Relaxed structures: In0.1875Al0.125Ga0.6875As0.5P0.5/GaAs0.5P0.5 on GaAs(001)

Each layer is strained to the substrate's lattice, and an alloy is one quasirandom cell.

A superlattice of the two layers (Al3As28Ga40In5P20), relaxed in r2SCAN:
96
Lattice="7.9917 0 0 0 7.9917 0 0 0 33.1384" pbc="T T T"
Ga 0.022 4.03 0.721
Ga 3.985 4.046 0.684
Ga 3.998 7.933 0.698
In 7.984 7.963 0.744
As 5.986 4.104 2.07
P 5.877 7.872 2.107
As 2.104 0.002 2.228
As 2.018 4.005 2.15
In 5.974 1.958 3.514
Ga 2.032 2.021 3.598
Ga 2.056 5.984 3.593
Al 5.933 6.032 3.558
As 0.001 6.021 4.926
P 3.994 6 4.944
As 0.073 1.984 5.044
As 3.936 1.997 5.084
Ga 4.018 4.089 6.328
Ga 7.977 4.04 6.363
Ga 3.966 7.903 6.378
Al 0.029 7.956 6.419
P 5.974 4.107 7.635
As 2.027 4.018 7.739
P 5.981 7.878 7.653
P 2.013 7.962 7.756
In 5.929 2.007 9.031
Ga 2.065 1.952 9.089
Ga 2.013 6.028 9.121
Ga 5.971 5.981 9.069
P 7.984 5.928 10.355
P 3.991 6.004 10.441
As 0.08 2.069 10.474
P 3.916 1.972 10.55
Ga 3.958 4.022 11.777
Ga 0.035 4.089 11.81
Ga 4 7.948 11.842
In 7.959 7.908 11.9
As 5.979 4.11 13.14
As 2.01 4.038 13.263
P 5.861 7.88 13.276
As 2.097 7.967 13.36
In 5.982 2 14.634
Ga 2.013 2.026 14.674
Ga 2.068 5.98 14.748
Al 5.908 6 14.68
As 7.976 5.989 16.042
As 0.087 2.004 16.148
P 4.001 5.968 16.108
As 3.911 2.024 16.165
Ga 3.978 7.936 17.448
Ga 0.049 4.033 17.513
Ga 3.948 4.052 17.51
Ga 0.018 7.956 17.488
P 2.004 4.033 18.865
As 5.989 4.012 18.866
As 2.012 7.959 18.885
As 5.981 7.976 18.854
Ga 5.985 1.997 20.239
Ga 2.007 2.056 20.184
Ga 2.04 5.939 20.264
Ga 5.952 5.994 20.289
As 0.017 2.012 21.607
As 3.979 2.013 21.62
As 0.01 5.98 21.631
P 3.986 5.976 21.619
Ga 3.945 7.939 22.95
Ga 0.055 0.003 22.994
Ga 0.001 3.994 23.038
Ga 3.995 4.047 22.999
P 2.011 4.009 24.322
P 5.982 4.009 24.322
P 2.012 7.978 24.319
As 5.984 7.981 24.318
Ga 2.047 1.998 25.602
Ga 5.945 2.049 25.648
Ga 1.999 5.993 25.647
Ga 5.995 5.945 25.689
As 0.014 2.011 26.981
P 3.982 2.006 26.962
P 0.016 5.977 26.98
P 3.982 5.986 26.965
Ga 3.997 0.001 28.255
Ga 3.942 3.994 28.269
Ga 0 7.938 28.308
Ga 0.057 4.046 28.356
As 5.958 4.008 29.65
P 2.037 4.004 29.67
As 2.017 7.986 29.678
As 5.977 7.977 29.689
Ga 5.978 2.018 31.049
Ga 2.015 2.051 31.022
Ga 2.076 5.944 31.03
Ga 5.917 5.971 31.089
As 0.024 5.905 32.344
As 0.005 2.089 32.403
As 3.992 1.997 32.471
P 3.972 5.987 32.455
